Relaxed structures from a DFT study of interstitial Cu at the Lomer edge dislocation in Si (Fd-3m)

They can include metastable forms and reference structures, such as a clean host or a free molecule. Learned potentials proposed many of the starting structures, and made any amorphous part.

The defect in the dipole's cell (CuSi560, charge -1), relaxed in r2SCAN:
561
Lattice="19.118 -19.3038 -1.9265 19.1181 19.3038 1.9234 0 0 15.3992" pbc="T T T"
Si 19.201 -17.245 0
Si 21.219 -15.862 -0.001
Si 17.393 -15.836 0.001
Si 15.893 -11.681 -0.002
Si 19.632 -11.734 -0.001
Si 23.474 -11.728 -0.001
Si 12.124 -11.559 -0.002
Si 25.453 -10.363 0
Si 10.194 -10.292 0
Si 14.048 -10.294 -0.001
Si 17.783 -10.318 -0.001
Si 21.556 -10.34 -0.001
Si 8.276 -6.47 0.001
Si 12.118 -6.47 0
Si 15.829 -6.307 0
Si 19.535 -6.19 -0.001
Si 23.402 -6.161 -0.002
Si 27.357 -6.023 -0.006
Si 31.272 -6.025 -0.004
Si 10.197 -5.236 0.001
Si 6.493 -5.02 0.001
Si 13.901 -5.02 0
Si 17.582 -4.812 -0.001
Si 21.398 -4.799 -0.001
Si 25.294 -4.735 -0.004
Si 33.338 -4.737 0
Si 29.314 -4.543 -0.026
Si 9.007 -1.24 0
Si 11.39 -1.24 0.001
Si 5.415 -0.761 0.001
Si 14.982 -0.76 0
Si 1.544 -0.705 0.001
Si 18.85 -0.704 0
Si 22.72 -0.667 -0.005
Si 35.907 -0.663 -0.002
Si 26.642 -0.538 -0.001
Si 31.972 -0.542 -0.001
Si 18.851 -18.589 1.925
Si 17.584 -14.48 1.924
Si 21.398 -14.491 1.924
Si 19.535 -13.101 1.924
Si 23.4 -13.13 1.924
Si 15.825 -12.993 1.925
Si 10.196 -9.011 1.925
Si 14.05 -9.01 1.925
Si 17.785 -8.982 1.925
Si 21.556 -8.949 1.924
Si 25.455 -8.925 1.923
Si 29.314 -8.914 1.923
Si 8.264 -7.746 1.926
Si 12.127 -7.746 1.925
Si 15.894 -7.622 1.925
Si 19.63 -7.559 1.924
Si 23.474 -7.562 1.923
Si 27.38 -7.468 1.919
Si 10.197 -3.989 1.925
Si 6.587 -3.718 1.926
Si 13.81 -3.717 1.925
Si 17.394 -3.455 1.924
Si 21.218 -3.429 1.924
Si 25.164 -3.338 1.921
Si 33.463 -3.337 1.923
Si 29.31 -3.102 1.919
Si 8.509 -2.474 1.925
Si 11.887 -2.475 1.926
Si 4.989 -2.095 1.926
Si 15.407 -2.094 1.924
Si 19.203 -2.048 1.925
Si 23.061 -2.017 1.923
Si 35.569 -2.016 1.923
Si 27.057 -1.891 1.919
Si 31.567 -1.891 1.922
Si 7.943 1.9 1.926
Si 12.452 1.9 1.926
Si 3.942 2.026 1.926
Si 16.447 2.03 1.925
Si 20.302 2.06 1.923
Si 24.084 2.112 1.928
Si 34.526 2.105 1.924
Si 27.619 2.477 1.924
Si 30.999 2.476 1.924
Si 10.198 3.116 1.926
Si 6.048 3.348 1.925
Si 14.344 3.35 1.927
Si 18.29 3.442 1.925
Si 22.105 3.473 1.93
Si 25.695 3.721 1.924
Si 32.921 3.721 1.923
Si 29.309 3.99 1.923
Si 8.262 7.49 1.927
Si 12.131 7.49 1.927
Si 16.035 7.575 1.929
Si 19.87 7.576 1.927
Si 23.612 7.625 1.924
Si 27.381 7.746 1.923
Si 10.197 8.935 1.926
Si 14.059 8.939 1.929
Si 17.949 8.967 1.927
Si 21.722 8.988 1.925
Si 25.457 9.011 1.924
Si 23.683 12.997 1.924
Si 16.111 13.143 1.926
Si 19.978 13.113 1.925
Si 18.114 14.502 1.925
Si 21.931 14.491 1.925
Si 19.201 -17.245 3.849
Si 21.218 -15.862 3.849
Si 17.393 -15.836 3.847
Si 19.632 -11.734 3.849
Si 23.474 -11.727 3.849
Si 25.454 -10.361 3.849
Si 21.556 -10.34 3.849
Si 12.118 -6.469 3.85
Si 15.829 -6.307 3.85
Si 19.535 -6.191 3.849
Si 23.4 -6.161 3.849
Si 27.353 -6.028 3.849
Si 31.272 -6.029 3.849
Si 13.901 -5.02 3.85
Si 17.582 -4.812 3.849
Si 21.398 -4.8 3.849
Si 25.291 -4.733 3.849
Si 33.335 -4.734 3.849
Si 29.312 -4.562 3.849
Si 9.007 -1.24 3.85
Si 14.982 -0.76 3.849
Si 18.85 -0.704 3.849
Si 22.719 -0.667 3.849
Si 35.905 -0.663 3.848
Si 26.656 -0.543 3.849
Si 31.963 -0.542 3.849
Si 16.787 0.678 3.85
Si 20.658 0.718 3.849
Si 24.519 0.776 3.849
Si 34.099 0.771 3.848
Si 28.117 1.242 3.848
Si 30.5 1.243 3.849
Si 21.913 4.831 3.85
Si 25.605 5.024 3.849
Si 33.015 5.023 3.849
Si 29.31 5.237 3.849
Si 19.966 6.209 3.85
Si 23.677 6.312 3.849
Si 27.389 6.472 3.849
Si 31.231 6.472 3.848
Si 21.724 10.324 3.849
Si 25.458 10.295 3.849
Si 23.615 11.683 3.849
Si 12.134 11.833 3.847
Si 22.12 15.848 3.85
Si 18.293 15.873 3.85
Si 20.311 17.255 3.849
Si 15.893 -11.681 3.851
Si 12.124 -11.56 3.852
Si 10.194 -10.292 3.851
Si 14.048 -10.295 3.851
Si 17.783 -10.318 3.85
Si 8.276 -6.47 3.851
Si 10.196 -5.236 3.85
Si 6.493 -5.02 3.85
Si 11.39 -1.24 3.85
Si 5.414 -0.762 3.851
Si 1.543 -0.705 3.851
Si 7.549 0.549 3.85
Si 12.847 0.55 3.85
Si 3.607 0.672 3.851
Si 10.197 4.578 3.851
Si 6.174 4.747 3.85
Si 14.217 4.749 3.851
Si 18.108 4.812 3.85
Si 8.236 6.042 3.851
Si 12.157 6.045 3.851
Si 16.111 6.173 3.851
Si 14.055 10.377 3.852
Si 17.951 10.357 3.851
Si 16.035 11.742 3.851
Si 19.878 11.745 3.85
Si 18.852 -18.589 5.774
Si 17.583 -14.48 5.773
Si 21.398 -14.491 5.773
Si 19.534 -13.102 5.773
Si 23.399 -13.13 5.773
Si 15.823 -12.995 5.777
Si 10.195 -9.01 5.775
Si 14.051 -9.008 5.775
Si 17.785 -8.981 5.775
Si 21.556 -8.95 5.774
Si 25.455 -8.925 5.775
Si 29.314 -8.914 5.775
Si 8.263 -7.745 5.776
Si 12.127 -7.745 5.775
Si 15.895 -7.62 5.775
Si 19.63 -7.558 5.774
Si 23.474 -7.562 5.775
Si 27.38 -7.468 5.778
Si 10.197 -3.989 5.775
Si 6.587 -3.718 5.775
Si 13.81 -3.717 5.775
Si 17.394 -3.455 5.774
Si 21.217 -3.43 5.774
Si 25.164 -3.338 5.776
Si 33.462 -3.337 5.775
Si 29.31 -3.101 5.779
Si 8.509 -2.474 5.775
Si 11.887 -2.475 5.775
Si 4.989 -2.095 5.776
Si 15.407 -2.094 5.774
Si 19.202 -2.048 5.774
Si 23.06 -2.016 5.775
Si 35.569 -2.016 5.773
Si 27.056 -1.89 5.778
Si 31.567 -1.891 5.775
Si 7.943 1.9 5.775
Si 12.452 1.9 5.775
Si 3.942 2.026 5.775
Si 16.447 2.03 5.774
Si 20.302 2.059 5.775
Si 24.084 2.112 5.77
Si 34.527 2.106 5.772
Si 27.619 2.477 5.772
Si 30.998 2.476 5.774
Si 10.198 3.115 5.775
Si 6.048 3.348 5.775
Si 14.344 3.35 5.774
Si 18.29 3.441 5.775
Si 22.104 3.474 5.77
Si 25.695 3.721 5.774
Si 32.921 3.721 5.774
Si 29.309 3.99 5.774
Si 8.262 7.492 5.775
Si 12.131 7.492 5.775
Si 16.034 7.575 5.774
Si 19.87 7.575 5.773
Si 23.612 7.625 5.775
Si 27.381 7.746 5.775
Si 10.197 8.939 5.775
Si 14.059 8.94 5.775
Si 17.949 8.966 5.774
Si 21.722 8.987 5.774
Si 25.457 9.01 5.775
Si 23.683 12.997 5.774
Si 16.108 13.144 5.775
Si 19.976 13.113 5.775
Si 18.112 14.502 5.775
Si 21.929 14.491 5.774
Si 19.202 -17.245 7.699
Si 21.219 -15.862 7.698
Si 17.394 -15.835 7.697
Si 15.893 -11.681 7.7
Si 19.632 -11.735 7.699
Si 23.474 -11.728 7.698
Si 12.125 -11.558 7.701
Si 25.453 -10.364 7.697
Si 10.194 -10.291 7.701
Si 14.049 -10.294 7.7
Si 17.783 -10.318 7.7
Si 21.555 -10.341 7.698
Si 8.276 -6.47 7.7
Si 12.118 -6.469 7.7
Si 15.83 -6.306 7.7
Si 19.535 -6.19 7.699
Si 23.402 -6.161 7.7
Si 27.357 -6.022 7.703
Si 31.272 -6.025 7.702
Si 10.197 -5.235 7.7
Si 6.493 -5.02 7.7
Si 13.901 -5.02 7.7
Si 17.582 -4.812 7.699
Si 21.398 -4.799 7.7
Si 25.294 -4.735 7.701
Si 33.338 -4.737 7.698
Si 29.314 -4.542 7.725
Si 9.007 -1.24 7.699
Si 11.39 -1.24 7.7
Si 5.415 -0.761 7.7
Si 14.982 -0.76 7.699
Si 1.544 -0.705 7.7
Si 18.849 -0.704 7.699
Si 22.719 -0.666 7.703
Si 35.907 -0.663 7.698
Si 26.641 -0.538 7.698
Si 31.972 -0.542 7.697
Si 7.55 0.549 7.7
Si 12.847 0.55 7.7
Si 3.607 0.672 7.7
Si 16.786 0.679 7.698
Si 20.658 0.717 7.699
Si 24.511 0.788 7.695
Si 34.103 0.776 7.696
Si 28.118 1.235 7.691
Si 30.5 1.235 7.695
Si 10.197 4.578 7.699
Si 6.174 4.747 7.7
Si 14.217 4.748 7.699
Si 18.107 4.813 7.698
Si 21.911 4.831 7.692
Si 25.606 5.021 7.701
Si 33.012 5.018 7.702
Si 29.308 5.23 7.704
Si 8.236 6.043 7.699
Si 12.157 6.044 7.699
Si 16.11 6.174 7.698
Si 19.965 6.21 7.696
Si 23.677 6.31 7.699
Si 27.39 6.47 7.7
Si 31.229 6.467 7.701
Si 21.724 10.324 7.699
Si 25.458 10.296 7.699
Si 14.056 10.376 7.698
Si 17.952 10.355 7.699
Si 16.035 11.741 7.7
Si 19.878 11.745 7.699
Si 23.614 11.684 7.699
Si 12.134 11.832 7.703
Si 22.12 15.848 7.699
Si 18.293 15.873 7.7
Si 20.31 17.255 7.699
Si 18.856 -18.588 9.624
Si 17.583 -14.481 9.624
Si 21.398 -14.491 9.624
Si 19.534 -13.102 9.624
Si 23.4 -13.13 9.623
Si 15.823 -12.996 9.625
Si 10.196 -9.01 9.625
Si 14.051 -9.008 9.624
Si 17.786 -8.981 9.625
Si 21.557 -8.95 9.623
Si 25.454 -8.928 9.622
Si 29.315 -8.919 9.623
Si 8.263 -7.745 9.625
Si 12.128 -7.744 9.625
Si 15.895 -7.62 9.625
Si 19.631 -7.559 9.624
Si 23.476 -7.564 9.623
Si 27.38 -7.477 9.622
Si 10.198 -3.989 9.625
Si 6.588 -3.718 9.625
Si 13.81 -3.717 9.624
Si 17.393 -3.455 9.625
Si 21.215 -3.429 9.624
Si 25.151 -3.339 9.628
Si 33.481 -3.341 9.621
Si 8.509 -2.474 9.624
Si 11.887 -2.474 9.625
Si 4.991 -2.095 9.626
Si 15.406 -2.094 9.625
Si 19.201 -2.047 9.622
Si 23.058 -2.018 9.631
Si 35.579 -2.017 9.625
Si 27.027 -1.877 9.621
Si 31.595 -1.888 9.624
Si 7.943 1.9 9.625
Si 12.45 1.9 9.624
Si 3.942 2.026 9.625
Si 16.445 2.029 9.624
Si 20.296 2.062 9.622
Si 24.063 2.132 9.606
Si 34.531 2.107 9.622
Si 27.617 2.458 9.618
Si 30.989 2.462 9.624
Si 10.197 3.116 9.624
Si 6.048 3.348 9.624
Si 14.343 3.35 9.624
Si 18.286 3.443 9.622
Si 22.091 3.484 9.618
Si 25.698 3.716 9.625
Si 32.915 3.712 9.627
Si 29.303 3.98 9.629
Si 8.262 7.489 9.624
Si 12.131 7.49 9.624
Si 16.036 7.574 9.623
Si 19.872 7.573 9.623
Si 23.611 7.624 9.624
Si 27.38 7.747 9.624
Si 10.197 8.935 9.624
Si 14.06 8.938 9.622
Si 17.951 8.965 9.624
Si 21.722 8.987 9.624
Si 25.456 9.011 9.624
Si 23.683 12.997 9.623
Si 16.111 13.142 9.624
Si 19.977 13.113 9.624
Si 18.114 14.502 9.624
Si 21.93 14.491 9.624
Si 29.335 -3.052 9.698
Si 19.202 -17.245 11.549
Si 21.219 -15.862 11.549
Si 15.893 -11.681 11.549
Si 19.632 -11.735 11.549
Si 23.474 -11.727 11.548
Si 12.125 -11.558 11.549
Si 25.454 -10.362 11.548
Si 10.194 -10.291 11.549
Si 14.049 -10.294 11.549
Si 17.783 -10.318 11.549
Si 21.556 -10.341 11.548
Si 12.119 -6.469 11.55
Si 15.831 -6.306 11.549
Si 19.538 -6.19 11.549
Si 23.403 -6.163 11.548
Si 31.288 -6.057 11.549
Si 27.362 -6.043 11.548
Si 10.197 -5.235 11.55
Si 13.902 -5.019 11.55
Si 17.584 -4.812 11.549
Si 21.403 -4.8 11.549
Si 25.297 -4.737 11.548
Si 33.342 -4.738 11.548
Si 29.336 -4.602 11.549
Cu 28.768 -1.394 11.548
Si 9.007 -1.241 11.55
Si 14.979 -0.76 11.549
Si 18.844 -0.705 11.549
Si 22.686 -0.674 11.549
Si 35.916 -0.663 11.548
Si 26.516 -0.524 11.548
Si 31.99 -0.545 11.548
Si 12.845 0.55 11.55
Si 16.782 0.678 11.549
Si 20.646 0.724 11.549
Si 24.425 0.835 11.549
Si 34.116 0.779 11.547
Si 28.093 1.206 11.548
Si 30.495 1.209 11.548
Si 10.197 4.578 11.549
Si 6.174 4.746 11.55
Si 14.217 4.747 11.55
Si 18.108 4.812 11.549
Si 21.913 4.829 11.549
Si 25.606 5.02 11.549
Si 33.012 5.018 11.548
Si 29.308 5.234 11.548
Si 8.236 6.042 11.55
Si 12.157 6.044 11.549
Si 16.109 6.174 11.549
Si 19.966 6.209 11.549
Si 23.677 6.31 11.549
Si 27.388 6.471 11.549
Si 31.23 6.469 11.548
Si 21.724 10.324 11.549
Si 25.458 10.296 11.549
Si 14.06 10.373 11.545
Si 17.953 10.354 11.549
Si 16.037 11.741 11.549
Si 19.879 11.746 11.549
Si 23.614 11.684 11.549
Si 12.138 11.821 11.544
Si 22.123 15.847 11.549
Si 18.3 15.872 11.55
Si 20.315 17.255 11.548
Si 17.394 -15.835 11.55
Si 8.277 -6.47 11.55
Si 6.494 -5.02 11.55
Si 11.389 -1.241 11.55
Si 5.416 -0.761 11.551
Si 1.547 -0.705 11.55
Si 7.55 0.549 11.55
Si 3.609 0.672 11.55
Si 29.336 -3.054 13.401
Si 18.852 -18.589 13.474
Si 17.583 -14.48 13.475
Si 21.398 -14.491 13.474
Si 19.534 -13.102 13.474
Si 23.4 -13.13 13.473
Si 15.823 -12.995 13.472
Si 10.196 -9.01 13.474
Si 14.051 -9.008 13.474
Si 17.786 -8.981 13.474
Si 21.557 -8.95 13.473
Si 25.454 -8.928 13.475
Si 29.315 -8.919 13.474
Si 8.264 -7.745 13.475
Si 12.128 -7.745 13.474
Si 15.895 -7.62 13.474
Si 19.631 -7.559 13.473
Si 23.476 -7.565 13.473
Si 27.38 -7.477 13.475
Si 10.198 -3.989 13.475
Si 6.588 -3.718 13.475
Si 13.81 -3.718 13.475
Si 17.393 -3.455 13.473
Si 21.216 -3.43 13.473
Si 25.152 -3.339 13.469
Si 33.481 -3.341 13.475
Si 8.509 -2.474 13.475
Si 11.887 -2.475 13.475
Si 4.991 -2.095 13.476
Si 15.406 -2.094 13.473
Si 19.202 -2.048 13.476
Si 23.059 -2.019 13.466
Si 35.579 -2.016 13.471
Si 27.029 -1.877 13.475
Si 31.595 -1.888 13.472
Si 7.943 1.9 13.475
Si 12.45 1.9 13.475
Si 3.942 2.026 13.475
Si 16.445 2.029 13.475
Si 20.296 2.062 13.477
Si 24.063 2.132 13.492
Si 34.53 2.107 13.473
Si 27.617 2.458 13.478
Si 30.989 2.462 13.473
Si 10.197 3.117 13.475
Si 6.048 3.348 13.475
Si 14.343 3.35 13.475
Si 18.286 3.444 13.477
Si 22.091 3.484 13.481
Si 25.698 3.715 13.472
Si 32.915 3.711 13.469
Si 29.303 3.98 13.467
Si 8.262 7.49 13.475
Si 12.131 7.49 13.475
Si 16.034 7.576 13.475
Si 19.872 7.573 13.476
Si 23.611 7.624 13.473
Si 27.38 7.747 13.473
Si 10.197 8.935 13.475
Si 14.058 8.942 13.475
Si 17.951 8.965 13.476
Si 21.723 8.988 13.474
Si 25.456 9.011 13.474
Si 23.684 12.997 13.474
Si 16.114 13.141 13.475
Si 19.979 13.113 13.474
Si 18.116 14.502 13.474
Si 21.932 14.491 13.474
Si 7.55 0.549 15.4
Si 12.846 0.55 15.4
Si 3.608 0.673 15.401
Si 16.786 0.679 15.4
Si 20.659 0.716 15.399
Si 24.511 0.788 15.403
Si 34.103 0.775 15.399
Si 28.118 1.234 15.405
Si 30.5 1.235 15.402
Si 10.197 4.579 15.4
Si 6.174 4.746 15.4
Si 14.217 4.748 15.401
Si 18.106 4.814 15.401
Si 21.911 4.831 15.406
Si 25.607 5.021 15.397
Si 33.012 5.018 15.394
Si 29.308 5.23 15.393
Si 8.236 6.042 15.4
Si 12.157 6.043 15.4
Si 16.108 6.176 15.402
Si 19.965 6.21 15.403
Si 23.677 6.311 15.398
Si 27.39 6.47 15.397
Si 31.229 6.468 15.395
Si 21.724 10.324 15.399
Si 25.458 10.296 15.398
Si 14.06 10.373 15.405
Si 17.953 10.356 15.4
Si 16.036 11.742 15.4
Si 19.88 11.746 15.399
Si 23.614 11.684 15.399
Si 12.139 11.821 15.406
Si 22.123 15.847 15.399
Si 18.3 15.873 15.399
Si 20.315 17.255 15.399
